Relaxed structures: Fm-3m Au(100) on P-3m1 La2O3(01-11)

13 cells of Au(100) on 4 of La2O3(01-11), with [012] along [10-1-1]; the film is strained by +0.4% and −1.0% in the plane and +0.4% along its normal. The learned potential PET-MAD placed the film on the substrate, for up to three pairs of terminations. DFT then relaxed up to 6 Å on each side of the interface, with the rest of the substrate held and the rest of the film rigid, and the same atoms of each slab alone.

The interface (Au78La56O84), relaxed in r2SCAN+rVV10:
218
Lattice="5.8861 6.9629 0 -9.8102 6.9629 0 0 0 46.08" pbc="T T F"
O -5.888 5.966 7.044
O -1.964 5.966 7.044
O 1.96 5.966 7.044
O -3.926 12.929 7.044
La -3.929 4.836 7.629
La -0.005 4.836 7.629
La 3.919 4.836 7.629
La -1.967 11.799 7.629
O -1.957 2.831 8.053
O 1.967 2.831 8.053
O -3.919 9.794 8.053
O 0.005 9.794 8.053
La -0.002 1.047 8.188
La -5.888 8.01 8.188
La -1.964 8.01 8.188
La 1.96 8.01 8.188
O -7.848 6.905 8.834
O -3.924 6.905 8.834
O 0 6.905 8.834
O 3.924 6.905 8.834
O -3.923 4.345 9.902
O 0.001 4.345 9.902
O -5.885 11.308 9.902
O -1.961 11.308 9.902
La -1.963 3.182 10.524
La 1.961 3.182 10.524
La -3.925 10.145 10.524
La -0.001 10.145 10.524
O -0.001 1.306 10.733
O -5.887 8.269 10.733
O -1.963 8.269 10.733
O 1.961 8.269 10.733
La -7.848 6.434 11.115
La -3.924 6.434 11.115
La 0.001 6.434 11.115
La 3.925 6.434 11.115
O -5.884 5.313 11.757
O -1.96 5.313 11.757
O 1.964 5.313 11.757
O -3.922 12.276 11.757
O -1.962 2.653 12.851
O 1.962 2.653 12.851
O -3.924 9.616 12.851
O 0 9.616 12.851
La 0 1.525 13.519
La -5.886 8.488 13.519
La -1.962 8.488 13.519
La 1.962 8.488 13.519
O -7.848 6.635 13.78
O -3.924 6.635 13.78
O 0 6.635 13.78
O 3.924 6.635 13.78
La -5.886 4.781 14.041
La -1.962 4.781 14.041
La 1.962 4.781 14.041
La -3.924 11.744 14.041
O -3.924 3.653 14.709
O 0 3.653 14.709
O -5.886 10.616 14.709
O -1.962 10.616 14.709
O 0 0.994 15.817
O -5.886 7.957 15.817
O -1.962 7.957 15.817
O 1.962 7.957 15.817
La -7.848 6.83 16.485
La -3.924 6.83 16.485
La 0 6.83 16.485
La 3.924 6.83 16.485
O -5.886 4.976 16.746
O -1.962 4.976 16.746
O 1.962 4.976 16.746
O -3.924 11.939 16.746
La -3.924 3.122 17.007
La 0 3.122 17.007
La -5.886 10.085 17.007
La -1.962 10.085 17.007
O -1.962 1.995 17.675
O -7.848 8.957 17.675
O -3.924 8.957 17.675
O 0 8.957 17.675
O -7.848 6.298 18.784
O -3.924 6.298 18.784
O 0 6.298 18.784
O 3.924 6.298 18.784
La -5.886 5.171 19.451
La -1.962 5.171 19.451
La 1.962 5.171 19.451
La -3.924 12.134 19.451
O -3.924 3.317 19.712
O 0 3.317 19.712
O -5.886 10.28 19.712
O -1.962 10.28 19.712
La -1.962 1.463 19.973
La -7.848 8.426 19.973
La -3.924 8.426 19.973
La 0 8.426 19.973
O 0 0.336 20.641
O -5.886 7.299 20.641
O -1.962 7.299 20.641
O 1.962 7.299 20.641
O -5.886 4.594 21.738
O -1.961 4.588 21.736
O 1.968 4.589 21.732
O -3.926 11.544 21.731
La -3.923 3.485 22.435
La 0.005 3.483 22.434
La -5.891 10.437 22.437
La -1.959 10.446 22.43
O -1.951 1.646 22.818
O -7.876 8.603 22.796
O -3.93 8.637 22.836
O 0.027 8.619 22.797
La -5.896 6.747 22.971
La -1.96 6.744 22.961
La 1.976 6.743 22.953
La -3.925 13.7 22.956
O -7.855 5.574 23.601
O -3.925 5.585 23.598
O 0.011 5.596 23.581
O 3.927 5.564 23.599
O -1.913 9.954 24.749
O -3.891 3.015 24.767
O -0.01 3.047 24.766
O -5.953 9.945 24.767
O -0.025 0.156 25.403
La -1.93 1.886 25.418
O -5.897 6.994 25.407
O -1.922 7.017 25.392
O 1.977 7.01 25.419
La -7.889 8.818 25.45
La 0.02 8.823 25.4
La -3.927 8.891 25.405
La 3.899 5.131 25.875
La -3.924 5.164 25.872
La -0.003 5.21 25.864
La -1.94 12.102 25.877
O -3.923 11.022 26.391
O 1.907 3.975 26.597
O -1.947 4.056 26.614
O 0.03 10.899 26.585
Au -0.006 1.065 28.632
Au -0.591 7.554 28.633
Au -2.68 2.142 28.723
Au 1.204 3.686 28.663
Au -1.791 4.942 28.683
Au 2.117 6.541 28.681
Au -7.147 7.054 28.732
Au 0.479 10.246 28.655
Au -3.236 8.614 28.763
Au -5.879 9.607 28.776
Au -4.478 6.11 28.868
Au -2.321 11.312 28.948
Au -4.985 12.385 28.897
Au -0.764 3.042 30.666
Au 0.24 5.66 30.661
Au 1.244 8.406 30.719
Au -3.567 4.062 30.755
Au 2.916 4.633 30.796
Au -2.435 6.706 30.792
Au 3.995 7.345 30.81
Au -7.927 8.933 30.806
Au -1.404 9.406 30.82
Au -6.263 5.143 30.85
Au -5.233 7.852 30.923
Au -4.169 10.493 30.912
Au -3.084 13.245 30.878
Au -2.705 2.231 32.838
Au -1.647 4.863 32.847
Au 2.081 6.538 32.831
Au -0.021 1.189 32.875
Au 1.035 3.862 32.872
Au -4.352 5.941 32.884
Au -7.105 7.047 32.911
Au -0.576 7.534 32.858
Au -3.275 8.604 32.883
Au -6.065 9.745 32.919
Au 0.474 10.228 32.891
Au -2.26 11.312 32.909
Au -5.01 12.429 32.891
Au -0.831 3.024 34.952
Au -3.547 4.096 34.952
Au 2.942 4.631 34.952
Au -6.264 5.167 34.952
Au 0.226 5.702 34.952
Au -2.491 6.774 34.952
Au 3.999 7.309 34.952
Au -5.208 7.845 34.952
Au 1.282 8.38 34.952
Au -7.924 8.916 34.952
Au -1.435 9.452 34.952
Au -4.151 10.523 34.952
Au -3.095 13.201 34.952
Au -0.006 1.14 37.029
Au -2.723 2.211 37.029
Au 1.05 3.818 37.029
Au -1.666 4.889 37.029
Au -4.383 5.96 37.029
Au 2.107 6.496 37.029
Au -7.1 7.032 37.029
Au -0.61 7.567 37.029
Au -3.327 8.639 37.029
Au -6.043 9.71 37.029
Au 0.447 10.245 37.029
Au -2.27 11.317 37.029
Au -4.987 12.388 37.029
Au -0.835 3.015 39.078
Au -3.551 4.086 39.078
Au 2.938 4.622 39.078
Au -6.268 5.157 39.078
Au 0.222 5.693 39.078
Au -2.495 6.764 39.078
Au 3.995 7.3 39.078
Au -5.212 7.835 39.078
Au 1.278 8.371 39.078
Au -7.928 8.907 39.078
Au -1.438 9.442 39.078
Au -4.155 10.513 39.078
Au -3.099 13.191 39.078

The strained slab of Fm-3m Au(100) alone (Au78), relaxed in r2SCAN+rVV10:
78
Lattice="5.8861 6.9629 0 -9.8102 6.9629 0 0 0 24" pbc="T T F"
Au 0.01 1.175 6.864
Au -2.706 2.245 6.864
Au 1.066 3.853 6.864
Au -1.648 4.923 6.864
Au -4.365 5.994 6.864
Au 2.123 6.531 6.864
Au -7.081 7.066 6.864
Au -0.591 7.6 6.864
Au -3.307 8.672 6.864
Au -6.024 9.744 6.864
Au 0.465 10.278 6.864
Au -2.251 11.35 6.864
Au -4.969 12.423 6.864
Au -0.821 3.049 8.893
Au -3.537 4.121 8.892
Au 2.953 4.656 8.89
Au -6.253 5.192 8.892
Au 0.236 5.727 8.894
Au -2.48 6.799 8.892
Au 4.009 7.334 8.892
Au -5.196 7.87 8.892
Au 1.292 8.406 8.894
Au -7.914 8.942 8.891
Au -1.424 9.477 8.893
Au -4.14 10.549 8.891
Au -3.084 13.227 8.891
Au 0.009 1.177 10.963
Au -2.709 2.249 10.964
Au 1.065 3.855 10.963
Au -1.652 4.927 10.964
Au -4.368 6 10.963
Au 2.122 6.533 10.963
Au -7.085 7.07 10.963
Au -0.596 7.606 10.964
Au -3.313 8.678 10.963
Au -6.029 9.748 10.962
Au 0.461 10.285 10.964
Au -2.256 11.355 10.963
Au -4.972 12.425 10.963
Au -0.823 3.054 13.036
Au -3.54 4.125 13.036
Au 2.95 4.661 13.036
Au -6.257 5.197 13.036
Au 0.233 5.732 13.036
Au -2.484 6.803 13.036
Au 4.006 7.339 13.036
Au -5.2 7.875 13.036
Au 1.289 8.41 13.036
Au -7.917 8.946 13.036
Au -1.427 9.481 13.036
Au -4.144 10.553 13.036
Au -3.087 13.231 13.036
Au 0.001 1.17 15.113
Au -2.716 2.241 15.113
Au 1.058 3.848 15.113
Au -1.659 4.919 15.113
Au -4.376 5.99 15.113
Au 2.114 6.526 15.113
Au -7.092 7.061 15.113
Au -0.603 7.597 15.113
Au -3.319 8.668 15.113
Au -6.036 9.739 15.113
Au 0.454 10.275 15.113
Au -2.263 11.346 15.113
Au -4.979 12.417 15.113
Au -0.828 3.045 17.162
Au -3.544 4.116 17.162
Au 2.946 4.651 17.162
Au -6.261 5.187 17.162
Au 0.229 5.723 17.162
Au -2.488 6.794 17.162
Au 4.002 7.329 17.162
Au -5.204 7.865 17.162
Au 1.285 8.401 17.162
Au -7.921 8.936 17.162
Au -1.431 9.472 17.162
Au -4.148 10.543 17.162
Au -3.091 13.221 17.162
